Relaxed structures: I4/m Nb5Te4(110) on Fddd TiSi2(010)

6 cells of Nb5Te4(110) on 8 of TiSi2(010), with [1-13] along [100]; the film is strained by +4.5% and −3.7% in the plane and +0.0% along its normal. The learned potential PET-MAD placed the film on the substrate, for up to three pairs of terminations. DFT then relaxed up to 6 Å on each side of the interface, with the rest of the substrate held and the rest of the film rigid, and the same atoms of each slab alone.

The interface (60 Nb, 96 Si, 48 Te and 48 Ti atoms), relaxed in r2SCAN+rVV10:
252
Lattice="-9.5545 0 0 -4.7772 -17.0163 0 0 0 40.32" pbc="T T F"
Si -10.759 -14.901 7.457
Si -5.982 -14.901 7.457
Si -8.37 -10.647 7.457
Si -3.593 -10.647 7.457
Si -10.759 -6.393 7.457
Si -5.982 -6.393 7.457
Si -8.37 -2.139 7.457
Si -3.593 -2.139 7.457
Ti -11.938 -12.764 7.99
Ti -7.161 -12.764 7.99
Ti -9.549 -8.51 7.99
Ti -4.772 -8.51 7.99
Ti -7.161 -4.256 7.99
Ti -2.383 -4.256 7.99
Ti -9.549 -0.002 7.99
Ti -4.772 -0.002 7.99
Si -13.137 -14.887 8.732
Si -8.36 -14.887 8.732
Si -10.749 -10.633 8.732
Si -5.972 -10.633 8.732
Si -8.36 -6.378 8.732
Si -3.583 -6.378 8.732
Si -5.972 -2.124 8.732
Si -1.194 -2.124 8.732
Si -9.553 -12.762 9.136
Si -4.775 -12.762 9.136
Si -11.941 -8.508 9.136
Si -7.164 -8.508 9.136
Si -9.553 -4.254 9.136
Si -4.775 -4.254 9.136
Si -7.164 0 9.136
Si -2.387 0 9.136
Ti -10.751 -14.888 10.064
Ti -5.974 -14.888 10.064
Ti -8.362 -10.634 10.064
Ti -3.585 -10.634 10.064
Ti -10.751 -6.38 10.064
Ti -5.974 -6.38 10.064
Ti -8.362 -2.126 10.064
Ti -3.585 -2.126 10.064
Si -11.944 -12.761 10.747
Si -7.167 -12.761 10.747
Si -9.555 -8.507 10.747
Si -4.778 -8.507 10.747
Si -7.167 -4.253 10.747
Si -2.389 -4.253 10.747
Si -4.778 0.001 10.747
Si -0.001 0.001 10.747
Si -13.141 -14.891 11.304
Si -8.364 -14.891 11.304
Si -10.752 -10.636 11.304
Si -5.975 -10.636 11.304
Si -8.364 -6.382 11.304
Si -3.587 -6.382 11.304
Si -5.975 -2.128 11.304
Si -1.198 -2.128 11.304
Ti -9.554 -12.761 12.037
Ti -4.777 -12.761 12.037
Ti -7.166 -8.507 12.037
Ti -2.388 -8.507 12.037
Ti -9.554 -4.253 12.037
Ti -4.777 -4.253 12.037
Ti -7.166 0.001 12.037
Ti -2.388 0.001 12.037
Si -10.749 -14.889 12.761
Si -5.972 -14.889 12.761
Si -8.36 -10.635 12.761
Si -3.583 -10.635 12.761
Si -10.749 -6.381 12.761
Si -5.971 -6.381 12.761
Si -8.36 -2.127 12.761
Si -3.583 -2.127 12.761
Si -11.943 -12.762 13.383
Si -7.166 -12.762 13.383
Si -9.555 -8.508 13.383
Si -4.777 -8.508 13.383
Si -7.166 -4.254 13.383
Si -2.389 -4.254 13.383
Si -4.777 0 13.383
Si 0 0 13.383
Ti -8.362 -14.889 14.147
Ti -10.757 -10.639 14.102
Ti -5.979 -10.625 14.144
Ti -1.18 -2.133 14.09
Ti -13.142 -14.882 14.158
Ti -8.367 -6.381 14.159
Ti -3.59 -6.369 14.159
Ti -5.962 -2.133 14.163
Si -9.565 -12.757 14.693
Si -2.394 -8.512 14.684
Si -2.361 -0.003 14.708
Si -11.944 -17.012 14.808
Si -9.561 -4.243 14.822
Si -4.776 -12.757 14.882
Si -7.177 -8.498 14.906
Si -4.773 -4.257 14.878
Si -10.769 -14.882 15.438
Si -5.96 -14.876 15.442
Si -8.356 -10.627 15.404
Si -3.608 -10.63 15.445
Si -10.742 -6.37 15.431
Si -8.332 -2.134 15.428
Si -3.572 -2.134 15.388
Si -5.981 -6.378 15.457
Ti -4.797 -0.015 16.107
Ti -14.297 -16.984 16.16
Ti -11.977 -12.774 16.219
Ti -7.144 -12.749 16.174
Ti -9.566 -8.519 16.245
Ti -4.818 -8.522 16.201
Ti -7.155 -4.266 16.226
Ti -2.38 -4.236 16.206
Si -10.794 -10.638 16.724
Si -1.163 -2.083 16.727
Si -8.365 -14.915 16.949
Si -5.993 -10.63 16.947
Si -13.147 -14.867 17.014
Si -8.348 -6.462 17.001
Si -3.641 -6.281 16.959
Si -9.551 -12.826 17.137
Si -2.443 -8.442 17.061
Si -5.961 -2.122 17.051
Si -7.175 -16.963 17.156
Si -11.936 -16.996 17.326
Si -9.421 -4.376 17.376
Si -4.777 -12.692 17.52
Si -7.182 -8.558 17.627
Si -4.705 -4.207 17.616
Ti -8.479 -10.723 18.113
Ti -3.483 -1.998 18.111
Ti -5.956 -14.911 18.247
Ti -10.733 -14.845 18.224
Ti -3.493 -10.51 18.248
Ti -10.821 -6.443 18.2
Ti -5.992 -6.336 18.219
Ti -8.425 -2.104 18.214
Si -9.141 -16.698 18.649
Si -7.727 -13.218 18.662
Si -11.034 -12.038 18.747
Si -10.461 -9.158 18.72
Si -4.141 -8.003 18.715
Si -1.478 -3.461 18.682
Si -0.75 -0.411 18.721
Si -6.937 -4.019 18.862
Te -11.958 -16.756 20.321
Te -4.552 -13.809 20.537
Te -7.159 -10.91 20.518
Te -2.535 -5.405 20.547
Nb -2.502 -8.212 20.727
Te -4.415 -2.363 20.719
Nb -10.089 -10.663 20.828
Te -9.163 -7.939 20.796
Nb -5.42 -4.954 20.801
Nb -7.268 -2.492 21.012
Nb -5.233 -16.45 21.058
Nb -7.31 -13.732 21.123
Te -10.221 -13.516 21.331
Te -5.488 -7.752 21.327
Te -10.173 -2.223 21.438
Te -3.299 -10.719 21.54
Te -7.986 -16.384 21.614
Te -8.041 -5.051 21.725
Nb -12.382 -15.005 22.573
Nb -5.579 -11.996 22.621
Nb -5.612 -0.608 22.618
Nb -7.517 -9.224 22.705
Nb -10.409 -6.251 22.732
Nb -2.779 -3.634 22.716
Nb -10.699 -9.125 23.141
Nb -5.902 -14.843 23.219
Nb -8.353 -11.909 23.158
Nb -3.588 -6.313 23.16
Nb -5.906 -3.507 23.199
Nb -8.341 -0.62 23.2
Nb -8.958 -14.666 23.633
Nb -11.166 -11.936 23.58
Nb -4.184 -9.02 23.62
Nb -6.396 -6.317 23.649
Nb -9.007 -3.359 23.708
Nb -1.618 -0.661 23.652
Te -3.907 -13.264 24.616
Te -8.715 -7.578 24.701
Te -3.952 -1.893 24.667
Te -11.1 -16.052 24.84
Te -6.284 -10.408 24.878
Te -1.533 -4.705 24.967
Nb -13.904 -15.915 25.384
Nb -6.738 -13.079 25.384
Nb -9.126 -10.243 25.384
Nb -11.515 -7.407 25.384
Nb -4.349 -4.571 25.384
Nb -6.738 -1.735 25.384
Te -7.226 -15.822 25.701
Te -9.615 -12.986 25.701
Te -12.003 -10.15 25.701
Te -4.837 -7.314 25.701
Te -7.226 -4.478 25.701
Te -9.615 -1.642 25.701
Te -12.985 -15.23 27.915
Te -5.82 -12.394 27.915
Te -8.208 -9.558 27.915
Te -10.597 -6.722 27.915
Te -3.431 -3.886 27.915
Te -5.82 -1.05 27.915
Nb -6.304 -15.14 28.23
Nb -8.692 -12.304 28.23
Nb -11.081 -9.468 28.23
Nb -3.915 -6.632 28.23
Nb -6.304 -3.796 28.23
Nb -8.692 -0.96 28.23
Te -9.135 -15.007 28.746
Te -11.524 -12.171 28.746
Te -4.358 -9.335 28.746
Te -6.747 -6.499 28.746
Te -9.135 -3.663 28.746
Te -1.969 -0.827 28.746
Nb -11.35 -16.298 29.997
Nb -4.184 -13.462 29.997
Nb -6.573 -10.626 29.997
Nb -8.961 -7.79 29.997
Nb -1.796 -4.954 29.997
Nb -4.184 -2.118 29.997
Nb -4.779 -16.3 30.354
Nb -7.168 -13.464 30.354
Nb -9.557 -10.628 30.354
Nb -2.391 -7.792 30.354
Nb -4.779 -4.955 30.354
Nb -7.168 -2.119 30.354
Nb -7.735 -16.252 30.891
Nb -10.124 -13.416 30.891
Nb -12.512 -10.58 30.891
Nb -5.347 -7.744 30.891
Nb -7.735 -4.907 30.891
Nb -10.124 -2.071 30.891
Te -12.306 -14.677 32.197
Te -5.14 -11.841 32.197
Te -7.528 -9.005 32.197
Te -9.917 -6.168 32.197
Te -2.751 -3.332 32.197
Te -5.14 -0.496 32.197
Nb -5.597 -14.57 32.285
Nb -7.986 -11.734 32.285
Nb -10.374 -8.898 32.285
Nb -3.208 -6.062 32.285
Nb -5.597 -3.226 32.285
Nb -7.986 -0.39 32.285
Te -8.377 -14.415 33.006
Te -10.765 -11.579 33.006
Te -3.599 -8.743 33.006
Te -5.988 -5.907 33.006
Te -8.377 -3.071 33.006
Te -1.211 -0.235 33.006

The strained slab of I4/m Nb5Te4(110) alone (60 Nb and 48 Te atoms), relaxed in r2SCAN+rVV10:
108
Lattice="-9.5545 0 0 -4.7772 -17.0163 0 0 0 25.92" pbc="T T F"
Te -11.756 -16.54 6.482
Te -6.979 -10.868 6.482
Te -2.202 -5.196 6.483
Te -4.789 -13.835 6.818
Te -9.567 -8.163 6.818
Te -4.789 -2.491 6.818
Nb -4.843 -16.567 7.529
Nb -7.565 -13.395 7.544
Nb -9.62 -10.895 7.529
Nb -2.788 -7.723 7.545
Nb -4.843 -5.223 7.529
Nb -7.565 -2.051 7.545
Te -7.858 -16.285 7.761
Te -3.08 -10.613 7.761
Te -7.858 -4.941 7.761
Te -10.361 -13.542 7.915
Te -5.583 -7.87 7.915
Te -0.806 -2.198 7.915
Nb -5.66 -11.934 8.847
Nb -10.437 -6.261 8.847
Nb -5.659 -0.589 8.847
Nb -12.575 -15.094 8.872
Nb -7.797 -9.422 8.872
Nb -3.02 -3.75 8.872
Nb -5.958 -14.782 9.484
Nb -10.735 -9.11 9.484
Nb -5.957 -3.438 9.484
Nb -8.39 -12.006 9.669
Nb -3.613 -6.334 9.669
Nb -8.39 -0.662 9.669
Nb -8.832 -14.801 10.009
Nb -11.276 -11.801 10.015
Nb -4.055 -9.129 10.009
Nb -6.499 -6.129 10.015
Nb -8.832 -3.457 10.009
Nb -1.721 -0.457 10.015
Te -4.001 -13.26 10.951
Te -8.778 -7.588 10.951
Te -4.001 -1.915 10.951
Te -11.141 -16.085 11.139
Te -6.364 -10.413 11.139
Te -1.586 -4.741 11.14
Nb -13.937 -15.918 11.775
Nb -6.771 -13.082 11.775
Nb -9.159 -10.246 11.775
Nb -11.548 -7.41 11.775
Nb -4.382 -4.574 11.775
Nb -6.771 -1.738 11.775
Te -7.259 -15.825 12.092
Te -9.648 -12.989 12.092
Te -12.036 -10.153 12.092
Te -4.87 -7.317 12.092
Te -7.259 -4.481 12.092
Te -9.648 -1.645 12.092
Te -13.018 -15.233 14.306
Te -5.853 -12.397 14.306
Te -8.241 -9.561 14.306
Te -10.63 -6.725 14.306
Te -3.464 -3.889 14.306
Te -5.853 -1.053 14.306
Nb -6.337 -15.143 14.621
Nb -8.725 -12.307 14.621
Nb -11.114 -9.471 14.621
Nb -3.948 -6.635 14.621
Nb -6.337 -3.799 14.621
Nb -8.725 -0.963 14.621
Te -9.168 -15.01 15.137
Te -11.557 -12.174 15.137
Te -4.391 -9.338 15.137
Te -6.78 -6.502 15.137
Te -9.168 -3.666 15.137
Te -2.002 -0.83 15.137
Nb -11.383 -16.301 16.388
Nb -4.217 -13.465 16.388
Nb -6.606 -10.629 16.388
Nb -8.994 -7.793 16.388
Nb -1.829 -4.957 16.388
Nb -4.217 -2.121 16.388
Nb -4.812 -16.303 16.745
Nb -7.201 -13.467 16.745
Nb -9.59 -10.631 16.745
Nb -2.424 -7.795 16.745
Nb -4.812 -4.958 16.745
Nb -7.201 -2.122 16.745
Nb -7.768 -16.255 17.282
Nb -10.157 -13.419 17.282
Nb -2.991 -10.583 17.282
Nb -5.38 -7.747 17.282
Nb -7.768 -4.91 17.282
Nb -0.602 -2.075 17.282
Te -12.339 -14.68 18.588
Te -5.173 -11.844 18.588
Te -7.561 -9.008 18.588
Te -9.95 -6.171 18.588
Te -2.784 -3.335 18.588
Te -5.173 -0.499 18.588
Nb -5.63 -14.573 18.676
Nb -8.019 -11.737 18.676
Nb -10.407 -8.901 18.676
Nb -3.241 -6.065 18.676
Nb -5.63 -3.229 18.676
Nb -8.019 -0.393 18.676
Te -8.41 -14.418 19.397
Te -10.798 -11.582 19.397
Te -3.632 -8.746 19.397
Te -6.021 -5.91 19.397
Te -8.41 -3.074 19.397
Te -1.244 -0.238 19.397
